Relaxed structures from a DFT study of an adatom of Bi on free-standing monolayer 1T-SnSe2

They can include metastable forms and reference structures, such as a clean host or a free molecule. Learned potentials proposed many of the starting structures, and made any amorphous part.

A slab (BiSe72Sn36, charge +2, net moment 1 μB), relaxed in r2SCAN+rVV10:
109
Lattice="22.8928 0 0 -11.4464 19.8258 0 0 0 19" pbc="T T F"
Se 11.461 4.401 7.047
Se 15.243 4.4 7.049
Se 7.715 4.453 6.976
Se 18.988 4.452 6.98
Se 9.543 7.724 7.047
Se 13.352 7.708 7.035
Se 17.16 7.723 7.048
Se 11.434 11 7.05
Se 15.269 10.998 7.049
Se 13.351 14.217 6.982
Se 9.53 1.089 7.095
Se 13.354 1.084 7.094
Se 17.177 1.088 7.102
Se -1.899 7.705 7.096
Se 1.904 7.678 7.141
Se 5.709 7.707 7.094
Se -3.807 11.018 7.093
Se 0.001 11.012 7.121
Se 3.809 11.013 7.122
Se 7.617 11.021 7.095
Se -5.722 14.327 7.097
Se -1.908 14.319 7.121
Se 1.906 14.317 7.128
Se 5.72 14.321 7.125
Se 9.532 14.33 7.103
Se -3.844 17.634 7.142
Se -0.003 17.617 7.122
Se 3.817 17.617 7.125
Se 5.66 1.073 7.185
Se 21.046 1.073 7.196
Se 0.048 4.361 7.188
Se 3.76 4.363 7.185
Se 7.657 17.636 7.151
Se -7.645 17.685 7.189
Se 11.454 17.688 7.197
Se 1.905 1.098 7.404
Sn 5.908 3.41 8.507
Sn 20.794 3.411 8.514
Sn 13.352 16.302 8.517
Sn 9.593 3.306 8.632
Sn 17.11 3.306 8.637
Sn 11.456 6.613 8.622
Sn 15.247 6.613 8.623
Sn 7.661 6.653 8.632
Sn 19.042 6.654 8.634
Sn 13.352 9.897 8.624
Sn 11.419 13.163 8.638
Sn 15.284 13.162 8.636
Sn 13.352 3.301 8.653
Sn -0.023 6.646 8.718
Sn 3.832 6.647 8.715
Sn -1.911 9.926 8.685
Sn 1.905 9.924 8.71
Sn 5.721 9.927 8.685
Sn 9.536 9.911 8.653
Sn 17.167 9.911 8.654
Sn -3.805 13.206 8.686
Sn 0.001 13.217 8.706
Sn 3.809 13.217 8.707
Sn 7.615 13.207 8.69
Sn -5.701 16.481 8.719
Sn -1.899 16.512 8.711
Sn 1.906 16.514 8.707
Sn 5.71 16.513 8.717
Sn 9.512 16.483 8.729
Sn -3.773 19.82 8.716
Sn 0.012 19.815 8.685
Sn 3.8 19.816 8.689
Sn 7.585 19.82 8.728
Sn 1.906 3.379 8.826
Sn -7.565 19.785 8.827
Sn 11.379 19.786 8.84
Se 7.635 2.241 10.219
Se 11.44 2.208 10.246
Se 15.261 2.209 10.249
Se 19.069 2.244 10.227
Se -1.948 5.489 10.223
Se 5.759 5.489 10.218
Se 9.539 5.506 10.197
Se 13.351 5.516 10.212
Se 17.164 5.507 10.199
Se -3.823 8.802 10.247
Se 7.633 8.802 10.245
Se 11.453 8.802 10.212
Se 15.249 8.803 10.213
Se -5.734 12.112 10.248
Se 9.544 12.11 10.249
Se 13.352 12.108 10.201
Se -7.665 15.392 10.225
Se 11.478 15.391 10.229
Se 1.906 5.545 10.341
Se -0.018 8.813 10.292
Se 3.829 8.812 10.291
Se -1.913 12.111 10.277
Se 1.905 12.116 10.291
Se 5.723 12.11 10.279
Se -3.822 15.402 10.293
Se 0 15.416 10.291
Se 3.809 15.415 10.294
Se 7.632 15.4 10.299
Se -5.69 18.702 10.342
Se -1.899 18.734 10.292
Se 1.904 18.726 10.279
Se 5.707 18.734 10.298
Se 9.5 18.701 10.353
Se -0.016 2.213 10.524
Se 3.835 2.213 10.515
Se -9.537 18.704 10.524
Bi 1.913 1.104 12.024

A slab (BiSe72Sn36, charge +2, net moment 1 μB), relaxed in r2SCAN+rVV10:
109
Lattice="22.8928 0 0 -11.4464 19.8258 0 0 0 19" pbc="T T F"
Se 7.651 4.401 7.044
Se 11.433 4.401 7.043
Se 3.904 4.453 6.976
Se 15.178 4.454 6.974
Se 5.733 7.724 7.044
Se 9.542 7.708 7.031
Se 13.351 7.724 7.043
Se 7.624 10.999 7.044
Se 11.46 10.999 7.044
Se 9.542 14.218 6.977
Se 5.719 1.089 7.095
Se 9.542 1.084 7.09
Se 13.367 1.089 7.095
Se -1.904 7.676 7.143
Se 1.898 7.705 7.095
Se 17.187 7.705 7.095
Se -3.807 11.012 7.121
Se -0.001 11.012 7.121
Se 3.806 11.019 7.091
Se 15.278 11.019 7.09
Se -5.717 14.32 7.121
Se -1.904 14.316 7.127
Se 1.909 14.32 7.121
Se 5.722 14.329 7.095
Se 13.363 14.329 7.095
Se -7.654 17.636 7.144
Se -3.814 17.616 7.121
Se 0.006 17.616 7.121
Se 3.846 17.636 7.143
Se 1.848 1.074 7.19
Se 17.237 1.075 7.189
Se -0.05 4.361 7.19
Se 19.134 4.36 7.189
Se 7.645 17.688 7.19
Se 11.44 17.688 7.19
Se 20.99 1.099 7.409
Sn 2.1 3.41 8.513
Sn 16.983 3.412 8.508
Sn 9.543 16.302 8.513
Sn 5.785 3.307 8.631
Sn 9.542 3.302 8.649
Sn 13.3 3.307 8.629
Sn 7.647 6.613 8.619
Sn 11.438 6.613 8.618
Sn 3.852 6.654 8.63
Sn 15.232 6.654 8.629
Sn 5.726 9.911 8.649
Sn 9.542 9.896 8.619
Sn 13.358 9.911 8.649
Sn 7.61 13.162 8.63
Sn 11.475 13.162 8.631
Sn -3.831 6.646 8.719
Sn 0.023 6.646 8.719
Sn -5.72 9.926 8.683
Sn -1.904 9.924 8.711
Sn 1.912 9.926 8.684
Sn -7.614 13.206 8.684
Sn -3.808 13.217 8.706
Sn 0 13.217 8.705
Sn 3.806 13.207 8.684
Sn -9.51 16.482 8.72
Sn -5.708 16.512 8.712
Sn -1.904 16.514 8.706
Sn 1.9 16.513 8.711
Sn 5.702 16.482 8.719
Sn -7.582 19.82 8.72
Sn -3.797 19.816 8.684
Sn -0.01 19.816 8.683
Sn 3.775 19.82 8.719
Sn -1.904 3.38 8.833
Sn -11.374 19.784 8.833
Sn 7.567 19.785 8.833
Se 3.826 2.242 10.222
Se 7.632 2.209 10.243
Se 11.453 2.209 10.243
Se 15.26 2.243 10.22
Se 1.95 5.49 10.221
Se 5.73 5.507 10.195
Se 9.542 5.516 10.208
Se 13.354 5.507 10.194
Se 17.134 5.488 10.219
Se 3.825 8.802 10.244
Se 7.644 8.804 10.209
Se 11.44 8.803 10.208
Se 15.26 8.802 10.243
Se 5.736 12.112 10.244
Se 9.542 12.11 10.195
Se 13.349 12.111 10.243
Se 7.667 15.391 10.222
Se 11.418 15.391 10.222
Se -1.905 5.547 10.345
Se -3.829 8.813 10.292
Se 0.02 8.813 10.292
Se -5.723 12.111 10.275
Se -1.904 12.116 10.29
Se 1.915 12.111 10.275
Se -7.632 15.4 10.293
Se -3.808 15.416 10.291
Se 0.001 15.416 10.291
Se 3.824 15.401 10.292
Se -9.498 18.7 10.346
Se -5.707 18.734 10.293
Se -1.904 18.726 10.276
Se 1.9 18.735 10.292
Se 5.69 18.701 10.346
Se 0.023 2.211 10.525
Se 19.064 2.211 10.523
Se 9.543 18.7 10.525
Bi 20.988 1.099 12.026

A slab (BiSe72Sn36, net moment 1 μB), relaxed in r2SCAN+rVV10:
109
Lattice="22.8928 0 0 -11.4464 19.8258 0 0 0 19" pbc="T T F"
Se 9.529 1.095 7.516
Se 13.351 1.103 7.491
Se 17.184 1.089 7.546
Se 7.625 4.402 7.524
Se 11.448 4.41 7.504
Se 15.259 4.41 7.5
Se 19.092 4.402 7.543
Se -1.899 7.702 7.492
Se 1.906 7.7 7.494
Se 5.735 7.693 7.491
Se 9.545 7.705 7.506
Se 13.352 7.706 7.506
Se 17.163 7.711 7.491
Se -3.828 11.028 7.486
Se 0.003 11.021 7.466
Se 3.817 11.017 7.461
Se 7.651 11.016 7.495
Se 11.448 11.023 7.53
Se 15.26 11.026 7.52
Se -5.729 14.326 7.548
Se -1.919 14.323 7.495
Se 1.908 14.313 7.469
Se 5.733 14.323 7.5
Se -3.827 17.623 7.546
Se -0.014 17.629 7.486
Se 3.828 17.621 7.497
Se 2.029 1.15 7.612
Se 5.715 1.094 7.595
Se 20.882 1.157 7.599
Se -0.003 4.393 7.618
Se 3.825 4.396 7.567
Se 9.555 14.314 7.575
Se 13.353 14.322 7.599
Se 11.46 17.493 7.613
Se 7.645 17.638 7.624
Se -7.647 17.636 7.667
Sn -11.44 19.821 8.656
Sn 1.912 9.925 9.042
Sn 0.002 13.216 9.046
Sn 3.808 13.207 9.046
Sn 5.756 3.323 9.146
Sn 9.549 3.308 9.099
Sn 13.349 3.308 9.079
Sn 17.143 3.321 9.107
Sn -3.831 6.649 9.076
Sn 3.837 6.65 9.086
Sn 7.644 6.611 9.089
Sn 11.449 6.606 9.088
Sn 15.256 6.611 9.08
Sn 0.003 6.656 9.104
Sn -5.717 9.913 9.075
Sn -1.907 9.926 9.052
Sn 5.723 9.913 9.055
Sn 9.542 9.899 9.093
Sn 13.356 9.9 9.104
Sn -7.602 13.178 9.134
Sn -3.805 13.21 9.086
Sn 7.607 13.177 9.093
Sn -1.896 16.516 9.086
Sn 1.898 16.514 9.055
Sn 5.685 16.496 9.11
Sn -3.768 19.82 9.13
Sn 0.002 19.82 9.073
Sn 3.773 19.819 9.079
Sn -1.95 3.401 9.211
Sn 1.955 3.4 9.229
Sn 11.447 13.176 9.153
Sn 9.481 16.431 9.233
Sn -5.685 16.499 9.172
Sn 7.528 19.815 9.215
Sn -9.48 16.432 9.256
Sn -7.525 19.818 9.254
Se -3.818 8.831 10.649
Se 0.011 8.846 10.65
Se 3.819 8.841 10.643
Se -1.89 12.118 10.642
Se 1.907 12.117 10.625
Se 5.697 12.096 10.646
Se 0.007 15.402 10.643
Se 1.886 18.718 10.65
Se 7.655 2.208 10.704
Se 11.461 2.191 10.661
Se 15.241 2.198 10.665
Se 19.063 2.209 10.742
Se 5.738 5.536 10.685
Se 9.548 5.518 10.67
Se 13.356 5.507 10.659
Se 17.163 5.53 10.664
Se -1.953 5.619 10.706
Se 1.952 5.632 10.718
Se 7.628 8.808 10.657
Se 11.442 8.794 10.673
Se 15.278 8.8 10.663
Se -5.691 12.083 10.68
Se 9.523 12.089 10.691
Se 13.361 12.091 10.71
Se 7.55 15.318 10.725
Se -3.766 15.388 10.7
Se 3.789 15.389 10.654
Se -1.863 18.715 10.678
Se 5.607 18.713 10.711
Se 3.844 2.213 10.776
Se -7.574 15.316 10.769
Se 11.448 15.384 10.779
Se -5.607 18.729 10.766
Se -0.011 2.763 11.024
Se -9.076 18.458 11.029
Se 9.056 18.458 11.019
Bi 22.867 0.027 11.539

A slab (BiSe72Sn36, net moment 1 μB), relaxed in r2SCAN+rVV10:
109
Lattice="22.8928 0 0 -11.4464 19.8258 0 0 0 19" pbc="T T F"
Se 7.703 4.44 7.043
Se 9.545 1.092 7.137
Se 13.354 1.083 7.148
Se 17.172 1.096 7.149
Se 11.46 4.396 7.109
Se 15.249 4.401 7.118
Se 18.998 4.442 7.057
Se 5.72 7.727 7.136
Se 9.543 7.726 7.111
Se 13.358 7.715 7.115
Se 17.16 7.728 7.127
Se 11.441 10.996 7.127
Se 15.27 10.993 7.134
Se 13.352 14.229 7.067
Se 5.691 1.058 7.18
Se 21.007 1.068 7.188
Se 0.044 4.399 7.192
Se 3.76 4.396 7.182
Se -1.905 7.727 7.153
Se 1.899 7.703 7.176
Se -3.804 11.017 7.169
Se -0.004 11.015 7.182
Se 3.813 11.019 7.175
Se 7.617 11.018 7.154
Se -5.712 14.32 7.163
Se -1.905 14.315 7.185
Se 1.908 14.32 7.188
Se 5.713 14.32 7.179
Se 9.535 14.325 7.158
Se -7.612 17.648 7.199
Se -3.833 17.611 7.184
Se 0.005 17.607 7.176
Se 3.811 17.606 7.178
Se 7.648 17.621 7.188
Se 11.429 17.646 7.197
Se 1.92 1.125 7.359
Sn 5.872 3.384 8.576
Sn 20.828 3.387 8.584
Sn 13.352 16.34 8.596
Sn 9.582 3.3 8.684
Sn 13.353 3.297 8.713
Sn 17.122 3.301 8.699
Sn 3.832 6.643 8.744
Sn 7.651 6.642 8.684
Sn 11.453 6.609 8.691
Sn 15.252 6.61 8.702
Sn 19.053 6.643 8.705
Sn -5.723 9.911 8.736
Sn 5.722 9.924 8.736
Sn 9.535 9.911 8.72
Sn 13.353 9.899 8.708
Sn 7.62 13.21 8.747
Sn 11.424 13.173 8.71
Sn 15.281 13.174 8.716
Sn -3.78 19.818 8.747
Sn 0.01 19.814 8.735
Sn 3.806 19.815 8.741
Sn 1.907 3.387 8.788
Sn -0.02 6.644 8.756
Sn -1.909 9.924 8.752
Sn 1.906 9.92 8.76
Sn -3.806 13.209 8.758
Sn 0.001 13.216 8.768
Sn 3.813 13.217 8.763
Sn -5.702 16.485 8.768
Sn -1.902 16.514 8.766
Sn 1.908 16.515 8.763
Sn 5.717 16.515 8.765
Sn 9.518 16.489 8.767
Sn -7.561 19.782 8.792
Sn 7.597 19.819 8.759
Sn 11.379 19.784 8.796
Se 7.659 2.234 10.267
Se 11.438 2.211 10.295
Se 15.263 2.214 10.304
Se 19.051 2.233 10.278
Se -1.939 5.505 10.283
Se 5.76 5.51 10.268
Se 9.534 5.495 10.253
Se 13.351 5.507 10.28
Se 17.162 5.496 10.27
Se -3.818 8.802 10.317
Se -0.018 8.811 10.343
Se 3.835 8.812 10.333
Se 7.63 8.798 10.298
Se 11.451 8.803 10.284
Se 15.248 8.801 10.293
Se -5.732 12.107 10.325
Se -1.912 12.104 10.345
Se 1.911 12.111 10.346
Se 5.722 12.101 10.333
Se 9.548 12.103 10.314
Se 13.348 12.101 10.281
Se -7.642 15.394 10.293
Se 0.004 15.422 10.348
Se 3.811 15.418 10.346
Se 7.641 15.408 10.347
Se 11.456 15.387 10.29
Se -1.899 18.737 10.336
Se 1.903 18.721 10.331
Se 5.718 18.736 10.342
Se 1.906 5.533 10.352
Se -3.826 15.407 10.352
Se -5.689 18.697 10.362
Se 9.494 18.693 10.37
Se 3.843 2.239 10.468
Se -0.015 2.251 10.485
Se -9.52 18.686 10.504
Bi 1.91 1.103 11.957

A slab (BiSe72Sn36, net moment 3 μB), relaxed in r2SCAN+rVV10:
109
Lattice="22.8928 0 0 -11.4464 19.8258 0 0 0 19" pbc="T T F"
Se 7.717 4.455 7.027
Se 19 4.452 7.018
Se 13.357 14.221 7.025
Se 9.536 1.094 7.141
Se 13.353 1.098 7.143
Se 17.171 1.091 7.128
Se 11.473 4.403 7.111
Se 15.237 4.403 7.104
Se -1.897 7.716 7.132
Se 5.718 7.715 7.139
Se 9.551 7.735 7.113
Se 13.355 7.711 7.105
Se 17.161 7.735 7.106
Se -3.811 11.018 7.145
Se 7.631 11.016 7.148
Se 11.432 10.992 7.112
Se 15.279 10.994 7.111
Se -5.715 14.326 7.14
Se 9.534 14.322 7.137
Se 5.683 1.09 7.207
Se 21.027 1.085 7.191
Se 0.037 4.38 7.194
Se 3.789 4.378 7.201
Se 1.911 7.706 7.168
Se 0.012 11.016 7.161
Se 3.808 11.014 7.162
Se -1.902 14.329 7.164
Se 1.908 14.319 7.167
Se 5.72 14.326 7.161
Se -3.82 17.627 7.175
Se -0.006 17.615 7.163
Se 3.821 17.613 7.158
Se 7.638 17.623 7.164
Se -7.639 17.665 7.205
Se 11.459 17.661 7.198
Se 1.912 1.101 7.375
Sn 5.901 3.407 8.543
Sn 20.817 3.403 8.536
Sn 13.355 16.318 8.539
Sn 9.592 3.308 8.689
Sn 13.357 3.303 8.711
Sn 17.122 3.306 8.677
Sn -0.011 6.643 8.744
Sn 3.83 6.645 8.749
Sn 11.458 6.615 8.693
Sn 15.255 6.613 8.688
Sn -3.84 6.65 8.68
Sn 7.66 6.652 8.689
Sn -5.72 9.913 8.713
Sn -1.905 9.925 8.728
Sn 1.909 9.924 8.747
Sn 5.724 9.926 8.732
Sn 9.54 9.913 8.717
Sn 13.357 9.902 8.693
Sn -7.606 13.172 8.688
Sn -3.803 13.212 8.733
Sn 0.004 13.219 8.746
Sn 3.815 13.219 8.745
Sn 7.622 13.212 8.731
Sn 11.425 13.172 8.688
Sn 1.909 16.519 8.744
Sn 5.715 16.516 8.744
Sn 9.517 16.493 8.746
Sn 0.011 19.82 8.731
Sn 3.806 19.819 8.724
Sn 7.596 19.819 8.74
Sn 1.91 3.376 8.83
Sn -5.699 16.495 8.753
Sn -1.898 16.517 8.751
Sn -7.571 19.791 8.84
Sn -3.779 19.82 8.755
Sn 11.386 19.791 8.826
Se 7.619 2.249 10.262
Se 11.451 2.214 10.3
Se 15.265 2.213 10.293
Se 19.088 2.244 10.25
Se -1.938 5.478 10.253
Se 5.755 5.476 10.26
Se 9.543 5.509 10.261
Se 13.358 5.507 10.276
Se 17.172 5.506 10.252
Se -3.823 8.805 10.296
Se -0.007 8.816 10.326
Se 3.825 8.818 10.329
Se 7.642 8.808 10.303
Se 11.45 8.811 10.281
Se 15.265 8.809 10.277
Se -5.73 12.109 10.301
Se -1.908 12.113 10.321
Se 1.91 12.112 10.329
Se 5.727 12.116 10.322
Se 9.549 12.111 10.302
Se 13.356 12.114 10.26
Se -7.676 15.41 10.26
Se -3.813 15.411 10.332
Se -0.001 15.422 10.33
Se 3.821 15.423 10.327
Se 7.632 15.412 10.327
Se 11.491 15.41 10.258
Se -1.897 18.729 10.332
Se 1.911 18.728 10.319
Se 5.717 18.73 10.322
Se 1.908 5.563 10.37
Se -5.674 18.697 10.378
Se 9.492 18.698 10.366
Se -0.048 2.232 10.533
Se 3.856 2.231 10.547
Se -9.541 18.676 10.544
Bi 1.9 1.105 11.982

A slab (BiSe72Sn36, net moment 1 μB), relaxed in r2SCAN+rVV10:
109
Lattice="22.8928 0 0 -11.4464 19.8258 0 0 0 19" pbc="T T F"
Se 9.534 1.104 7.489
Se 13.361 1.097 7.481
Se 17.178 1.103 7.547
Se 7.633 4.401 7.501
Se 11.439 4.408 7.479
Se 15.272 4.403 7.487
Se 19.077 4.402 7.545
Se -1.897 7.71 7.508
Se 1.905 7.702 7.516
Se 5.721 7.709 7.496
Se 9.54 7.706 7.485
Se 13.351 7.713 7.478
Se 17.174 7.703 7.479
Se -3.802 11.014 7.478
Se -0.002 11.016 7.493
Se 3.824 11.014 7.489
Se 7.629 11.018 7.495
Se 11.454 11.018 7.499
Se 15.255 11.018 7.485
Se -5.719 14.329 7.511
Se -1.899 14.311 7.49
Se 1.91 14.319 7.494
Se 5.728 14.322 7.516
Se -3.824 17.616 7.513
Se 0.011 17.617 7.481
Se 3.82 17.616 7.51
Se 5.719 1.091 7.56
Se 2.021 1.169 7.604
Se 20.882 1.159 7.581
Se 0.02 4.389 7.625
Se 3.802 4.399 7.564
Se 9.543 14.331 7.562
Se 13.359 14.32 7.555
Se 11.443 17.495 7.596
Se -7.626 17.627 7.628
Se 7.66 17.624 7.624
Sn 0 -0.002 8.639
Sn 5.756 3.319 9.121
Sn 9.548 3.309 9.07
Sn 13.346 3.31 9.063
Sn 17.138 3.324 9.103
Sn 3.835 6.648 9.098
Sn 7.641 6.611 9.076
Sn 11.447 6.608 9.059
Sn 15.253 6.613 9.061
Sn -3.834 6.651 9.081
Sn 0.001 6.653 9.127
Sn -5.718 9.914 9.056
Sn -1.907 9.924 9.069
Sn 1.911 9.924 9.076
Sn 5.722 9.914 9.069
Sn 9.542 9.902 9.075
Sn 13.355 9.902 9.067
Sn -7.601 13.178 9.089
Sn -3.802 13.207 9.069
Sn 0.003 13.216 9.069
Sn 3.809 13.21 9.076
Sn 7.608 13.18 9.097
Sn 11.451 13.18 9.118
Sn -5.678 16.495 9.126
Sn -1.892 16.515 9.07
Sn 1.9 16.516 9.07
Sn 5.688 16.5 9.128
Sn -3.767 19.819 9.092
Sn 0.002 19.821 9.059
Sn 3.772 19.822 9.083
Sn -1.953 3.401 9.208
Sn 1.953 3.398 9.228
Sn -9.471 16.432 9.222
Sn 9.484 16.435 9.223
Sn -7.521 19.812 9.227
Sn 7.528 19.819 9.209
Se 11.443 2.201 10.64
Se 9.552 5.508 10.645
Se 13.346 5.516 10.638
Se -3.823 8.837 10.65
Se 7.625 8.812 10.65
Se 11.456 8.798 10.644
Se 15.259 8.811 10.638
Se -1.899 12.113 10.65
Se 7.666 2.203 10.672
Se 15.245 2.209 10.66
Se 19.043 2.22 10.736
Se 5.74 5.528 10.677
Se 17.154 5.523 10.658
Se -1.965 5.617 10.718
Se 1.962 5.608 10.728
Se -0.009 8.85 10.675
Se 3.834 8.838 10.662
Se -5.703 12.091 10.654
Se 1.902 12.122 10.655
Se 5.708 12.088 10.662
Se 9.533 12.094 10.675
Se 13.369 12.085 10.668
Se -7.55 15.316 10.724
Se 7.578 15.321 10.728
Se -3.784 15.398 10.674
Se 0.009 15.413 10.651
Se 3.777 15.404 10.676
Se -5.597 18.707 10.726
Se -1.874 18.723 10.656
Se 1.88 18.72 10.651
Se 5.606 18.728 10.72
Se 3.83 2.216 10.757
Se 11.439 15.393 10.752
Se 0 2.749 11.008
Se -9.051 18.443 11.029
Se 9.07 18.454 10.998
Bi -11.421 19.82 11.522

A slab (BiSe72Sn36, net moment 1 μB), relaxed in r2SCAN+rVV10:
109
Lattice="22.8928 0 0 -11.4464 19.8258 0 0 0 19" pbc="T T F"
Se 9.539 1.1 7.514
Se 13.361 1.106 7.515
Se 7.628 4.403 7.527
Se 11.457 4.405 7.518
Se 15.265 4.402 7.533
Se -1.897 7.691 7.52
Se 1.903 7.696 7.515
Se 5.731 7.69 7.499
Se 9.546 7.698 7.505
Se 13.358 7.693 7.509
Se 17.17 7.696 7.508
Se -3.821 11.015 7.477
Se 0.007 11.013 7.473
Se 3.813 11.014 7.467
Se 7.646 11.011 7.486
Se 11.446 11.014 7.505
Se 15.265 11.012 7.495
Se -5.723 14.322 7.509
Se -1.91 14.32 7.477
Se 1.911 14.313 7.47
Se 5.728 14.327 7.5
Se -3.819 17.627 7.518
Se -0.005 17.633 7.483
Se 3.832 17.626 7.513
Se 5.717 1.102 7.582
Se 17.185 1.092 7.584
Se 2.027 1.161 7.612
Se 20.872 1.168 7.624
Se -0.009 4.393 7.648
Se 3.822 4.4 7.577
Se 19.094 4.397 7.586
Se 9.547 14.314 7.552
Se 13.351 14.323 7.559
Se 11.455 17.497 7.596
Se -7.651 17.642 7.635
Se 7.638 17.645 7.634
Sn -11.441 19.821 8.649
Sn 0.003 13.215 9.043
Sn 3.808 13.206 9.048
Sn 5.759 3.322 9.144
Sn 9.551 3.308 9.105
Sn 13.351 3.307 9.107
Sn -3.83 6.647 9.11
Sn 3.839 6.649 9.102
Sn 7.646 6.61 9.093
Sn 11.452 6.604 9.093
Sn 15.258 6.608 9.101
Sn 0.005 6.654 9.136
Sn -5.716 9.911 9.068
Sn -1.906 9.924 9.062
Sn 1.913 9.924 9.056
Sn 5.724 9.911 9.057
Sn 9.543 9.897 9.079
Sn 13.357 9.898 9.085
Sn -7.602 13.177 9.091
Sn -3.804 13.208 9.059
Sn 7.607 13.175 9.081
Sn 11.448 13.175 9.117
Sn -5.685 16.498 9.132
Sn -1.895 16.515 9.065
Sn 1.899 16.514 9.06
Sn 5.686 16.494 9.122
Sn -3.767 19.82 9.111
Sn 0.004 19.819 9.08
Sn 3.775 19.818 9.11
Sn 17.144 3.318 9.151
Sn 1.958 3.401 9.243
Sn -9.479 16.431 9.222
Sn 9.48 16.428 9.219
Sn -7.524 19.817 9.239
Sn 7.53 19.812 9.246
Sn -1.947 3.399 9.252
Se -1.897 12.126 10.634
Se 1.906 12.12 10.628
Se 5.702 12.096 10.643
Se -0.001 15.403 10.636
Se 7.654 2.2 10.699
Se 11.456 2.187 10.675
Se 15.236 2.195 10.702
Se 5.743 5.531 10.691
Se 9.549 5.519 10.675
Se 13.352 5.511 10.678
Se 17.16 5.534 10.7
Se -1.95 5.619 10.744
Se 1.961 5.628 10.74
Se -3.824 8.842 10.662
Se 3.824 8.843 10.653
Se 7.635 8.812 10.654
Se 11.444 8.801 10.663
Se 15.276 8.811 10.661
Se 0.012 8.853 10.669
Se -5.696 12.092 10.652
Se 9.532 12.09 10.669
Se 13.364 12.097 10.675
Se -7.573 15.313 10.728
Se 7.558 15.31 10.719
Se -3.771 15.389 10.669
Se 3.788 15.386 10.66
Se 11.457 15.378 10.749
Se -5.606 18.72 10.74
Se -1.871 18.709 10.666
Se 1.879 18.712 10.665
Se 5.608 18.704 10.737
Se 3.852 2.205 10.773
Se 19.069 2.203 10.782
Se 0.007 2.756 11.047
Se -9.068 18.446 11.012
Se 9.065 18.436 11.031
Bi 22.878 0.008 11.533

A slab (BiSe72Sn36, charge +1), relaxed in r2SCAN+rVV10:
109
Lattice="22.8928 0 0 -11.4464 19.8258 0 0 0 19" pbc="T T F"
Se 9.535 1.104 7.48
Se 13.359 1.104 7.481
Se 7.625 4.402 7.489
Se 11.447 4.404 7.468
Se 15.269 4.402 7.49
Se -1.897 7.704 7.506
Se 1.897 7.704 7.504
Se 5.723 7.706 7.477
Se 9.538 7.711 7.466
Se 13.356 7.711 7.468
Se 17.17 7.706 7.48
Se -3.815 11.015 7.471
Se 0 11.011 7.476
Se 3.815 11.016 7.468
Se 7.635 11.018 7.477
Se 11.447 11.022 7.488
Se 15.259 11.017 7.479
Se -5.723 14.332 7.506
Se -1.911 14.321 7.477
Se 1.911 14.321 7.476
Se 5.724 14.332 7.505
Se -3.826 17.617 7.507
Se 0 17.623 7.471
Se 3.826 17.618 7.506
Se 5.708 1.103 7.559
Se 17.186 1.102 7.561
Se 2.022 1.168 7.604
Se 20.873 1.167 7.606
Se 0.001 4.386 7.635
Se 3.807 4.391 7.559
Se 19.085 4.392 7.56
Se 9.548 14.334 7.559
Se 13.346 14.332 7.558
Se 11.445 17.493 7.604
Se -7.646 17.633 7.634
Se 7.65 17.633 7.637
Sn 0.003 0 8.647
Sn 11.446 6.609 9.045
Sn 5.721 9.915 9.047
Sn 0 13.218 9.049
Sn 5.758 3.326 9.114
Sn 9.548 3.312 9.058
Sn 13.344 3.312 9.059
Sn 17.134 3.325 9.116
Sn 7.642 6.614 9.055
Sn 15.251 6.614 9.058
Sn -3.836 6.651 9.087
Sn 0 6.658 9.122
Sn 3.836 6.651 9.085
Sn -5.72 9.915 9.051
Sn -1.909 9.926 9.058
Sn 1.91 9.926 9.056
Sn 9.54 9.901 9.055
Sn 13.353 9.901 9.057
Sn -7.604 13.178 9.086
Sn -3.805 13.209 9.059
Sn 3.806 13.209 9.057
Sn 7.605 13.179 9.085
Sn 11.446 13.176 9.114
Sn -5.681 16.498 9.124
Sn -1.895 16.518 9.06
Sn 1.896 16.517 9.058
Sn 5.681 16.498 9.122
Sn -3.768 19.823 9.087
Sn 0.001 19.823 9.051
Sn 3.77 19.823 9.088
Sn -1.954 3.401 9.227
Sn 1.954 3.4 9.229
Sn -9.479 16.434 9.223
Sn 9.479 16.433 9.231
Sn -7.524 19.818 9.226
Sn 7.526 19.819 9.228
Se 11.446 2.202 10.632
Se 9.547 5.513 10.629
Se 13.346 5.513 10.631
Se -3.827 8.846 10.646
Se 3.828 8.846 10.643
Se 7.63 8.813 10.628
Se 11.446 8.803 10.629
Se 15.263 8.813 10.631
Se -5.7 12.088 10.646
Se -1.902 12.119 10.635
Se 1.904 12.118 10.634
Se 5.701 12.089 10.644
Se 0.001 15.415 10.636
Se -1.872 18.719 10.647
Se 1.873 18.718 10.647
Se 7.659 2.214 10.664
Se 15.233 2.213 10.665
Se 5.746 5.528 10.663
Se 17.147 5.528 10.665
Se -1.957 5.616 10.723
Se 1.958 5.616 10.723
Se 0.001 8.854 10.662
Se 9.533 12.086 10.662
Se 13.36 12.086 10.663
Se -7.563 15.323 10.722
Se 7.562 15.324 10.723
Se -3.78 15.4 10.664
Se 3.78 15.399 10.663
Se -5.605 18.714 10.723
Se 5.606 18.713 10.724
Se 3.84 2.217 10.751
Se 19.053 2.218 10.752
Se 11.448 15.391 10.751
Se -0.002 2.758 11.018
Se -9.058 18.446 11.014
Se 9.061 18.45 11.02
Bi 0 0.001 11.534
